Relaxed surfaces of ZrW2O8 (P-1)

Miller indices refer to the conventional cell with roughly a = 3.8 Å, b = 3.7 Å, c = 19.5 Å, alpha = 87.1°, beta = 94.5°, gamma = 90.0°. A slab's termination, or an adsorbate's site, needn't be the most stable one. Unless it was free, the lattice is the bulk crystal's, which may come from another functional.

A (001) slab (16 O, 4 W and 2 Zr atoms), relaxed in r2SCAN+rVV10 with the first 10 atoms held:
22
Lattice="3.7748 0 0 0.0032 3.8444 0 0 0 33.6505" pbc="T T F"
O 0.404 2.882 12.715
O 3.374 0.962 14.137
Zr 3.558 2.88 14.794
O 1.653 2.926 15.459
O 3.542 2.946 17.146
O 1.653 1.069 17.447
W 1.657 3.127 17.667
O 1.657 2.993 19.352
O 3.543 1.079 19.925
W 3.543 0.982 21.607
O 2.122 0.864 7.495
W 2.124 0.737 9.176
O 2.129 2.786 9.396
O 0.239 0.907 9.698
O 2.127 0.929 11.394
Zr 0.22 0.963 12.059
O 3.544 3.039 21.858
O 1.655 1.169 22.101
O 3.542 1.179 23.984
O 1.657 3.155 24.235
W 1.655 1.36 24.481
O 1.655 1.268 26.159

A (001) slab (32 O, 8 W and 4 Zr atoms), relaxed in r2SCAN+rVV10 with the first 25 atoms held:
44
Lattice="3.7748 0 0 0.0032 3.8444 0 0 0 52.8748" pbc="T T F"
O 3.542 2.946 17.146
O 1.653 1.069 17.447
W 1.657 3.127 17.667
O 1.657 2.993 19.352
O 3.543 1.079 19.925
W 3.543 0.982 21.607
O 3.545 3.04 21.854
O 1.655 1.172 22.103
O 3.543 1.186 23.973
O 1.657 3.162 24.222
W 1.655 1.376 24.469
O 1.655 1.279 26.15
O 3.544 3.209 26.724
W 3.544 3.075 28.409
O 3.545 1.289 28.629
O 1.659 3.256 28.93
O 3.549 3.276 30.617
Zr 1.643 3.322 31.282
O 1.824 1.396 31.939
O 1.023 3.32 33.361
Zr 1.204 1.394 34.018
O 3.073 1.439 34.683
O 1.188 1.46 36.37
O 3.076 3.427 36.671
W 3.077 1.64 36.891
O 2.112 0.859 7.49
W 2.113 0.73 9.171
O 2.12 2.781 9.391
O 0.229 0.903 9.693
O 2.118 0.922 11.391
Zr 0.212 0.964 12.056
O 0.395 2.883 12.713
O 3.376 0.962 14.138
Zr 3.558 2.88 14.795
O 1.653 2.926 15.458
O 3.077 1.506 38.576
O 1.191 3.435 39.157
W 1.19 3.34 40.839
O 1.192 1.553 41.089
O 3.08 3.528 41.333
O 1.192 3.54 43.216
O 3.077 1.672 43.468
W 3.08 3.722 43.713
O 3.08 3.629 45.391
